Relaxed crystal structures

Ca3Al2Ge3O12 (Ia-3d), relaxed in r2SCAN:
{"group": "Ia-3d", "cell": {"a": 12.116}, "sites": [["Ca", "24c", 0.125, 0, 0.25], ["Al", "16a", 0, 0, 0], ["Ge", "24d", 0.375, 0, 0.25], ["O", "96h", 0.0331, 0.0477, 0.6476]]}

BiCd2AlO6 (R3), relaxed in r2SCAN:
{"group": "R3", "cell": {"a": 5.357, "c": 14.991}, "sites": [["Bi", "3a", 0, 0, 0], ["Cd", "3a", 0, 0, 0.2091], ["Cd", "3a", 0, 0, 0.4774], ["Al", "3a", 0, 0, 0.6894], ["O", "9b", 0.0055, 0.3883, 0.4208], ["O", "9b", 0.0175, 0.7262, 0.6048]]}

BiCd2AlO6 (P21/c), relaxed in r2SCAN:
{"group": "P2_1/n", "cell": {"a": 5.394, "b": 5.496, "c": 7.774, "beta": 89.53}, "sites": [["Al", "2a", 0, 0, 0], ["Bi", "2d", 0, 0, 0.5], ["Cd", "4e", 0.9877, 0.5442, 0.2485], ["O", "4e", 0.1067, 0.9571, 0.2385], ["O", "4e", 0.7111, 0.8092, 0.056], ["O", "4e", 0.1858, 0.7137, 0.9423]]}
